Relaxed structures: Pd2Ge3

Films of Pd2Ge3 were cut with (001) or (100) faces. Each has the bulk's composition, and bare surfaces. The in-plane lattice was held at the bulk's, and all atoms relaxed.

The (001) surface of Pd2Ge3 (Pnma), 9.5 Å film, relaxed in r2SCAN:
30
Lattice="16.7886 0 0 0 3.2362 0 0 0 21.9295" pbc="T T F"
Ge 9.534 0.809 6.727
Ge 14.962 0.809 6.756
Pd 16.707 2.427 7.351
Ge 4.581 0.809 7.604
Pd 11.191 2.427 7.803
Pd 2.834 2.427 8.072
Ge 13.018 0.809 8.271
Pd 8.442 2.427 8.325
Ge 1.111 0.809 8.908
Ge 6.647 0.809 8.869
Ge 15.484 2.427 9.529
Ge 10.215 2.427 10.088
Ge 3.858 2.427 10.365
Pd 13.929 0.809 10.681
Pd 8.44 0.809 10.806
Pd 0.046 0.809 11.123
Pd 5.534 0.809 11.249
Ge 12.253 2.427 11.565
Ge 1.821 2.427 11.841
Ge 7.09 2.427 12.4
Ge 9.505 0.809 13.022
Ge 15.041 0.809 13.061
Pd 0.048 2.427 13.604
Ge 4.623 0.809 13.659
Pd 11.228 2.427 13.858
Pd 2.797 2.427 14.126
Ge 12.976 0.809 14.326
Pd 8.312 2.427 14.579
Ge 1.14 0.809 15.202
Ge 6.568 0.809 15.174

The (001) surface of Pd2Ge3 (Pnma), 9.5 Å film, relaxed in PBEsol:
30
Lattice="16.7959 0 0 0 3.1685 0 0 0 21.9295" pbc="T T F"
Ge 9.547 0.792 6.716
Ge 14.968 0.792 6.776
Pd 16.748 2.376 7.357
Ge 4.591 0.792 7.551
Pd 11.202 2.376 7.821
Pd 2.811 2.376 8.035
Ge 13.034 0.792 8.324
Pd 8.45 2.376 8.336
Ge 1.122 0.792 8.95
Ge 6.63 0.792 8.873
Ge 15.473 2.376 9.508
Ge 10.232 2.376 10.095
Ge 3.853 2.376 10.305
Pd 13.938 0.792 10.717
Pd 8.415 0.792 10.791
Pd 0.018 0.792 11.139
Pd 5.54 0.792 11.213
Ge 12.251 2.376 11.625
Ge 1.834 2.376 11.835
Ge 7.075 2.376 12.422
Ge 9.52 0.792 12.98
Ge 15.028 0.792 13.056
Ge 4.636 0.792 13.605
Pd 0.053 2.376 13.593
Pd 11.209 2.376 13.895
Pd 2.804 2.376 14.108
Ge 12.989 0.792 14.379
Pd 8.35 2.376 14.572
Ge 1.149 0.792 15.213
Ge 6.57 0.792 15.154

The (100) surface of Pd2Ge3 (Pnma), 8.4 Å film, relaxed in r2SCAN:
10
Lattice="3.2362 0 0 0 6.3403 0 0 0 20.6399" pbc="T T F"
Ge 2.427 2.219 6.447
Pd 2.427 4.427 7.575
Ge 2.427 0.551 8.387
Ge 0.809 3.416 9.081
Pd 0.809 1.18 10.254
Pd 2.427 5.16 10.385
Ge 2.427 2.924 11.559
Ge 0.809 5.789 12.253
Pd 0.809 1.914 13.065
Ge 0.809 4.121 14.193

The (100) surface of Pd2Ge3 (Pnma), 8.4 Å film, relaxed in PBEsol:
10
Lattice="3.1685 0 0 0 6.3225 0 0 0 20.6399" pbc="T T F"
Ge 2.376 2.266 6.445
Pd 2.376 4.47 7.56
Ge 2.376 0.567 8.382
Ge 0.792 3.387 9.063
Pd 0.792 1.174 10.283
Pd 2.376 5.148 10.357
Ge 2.376 2.936 11.577
Ge 0.792 5.755 12.258
Pd 0.792 1.852 13.08
Ge 0.792 4.056 14.195
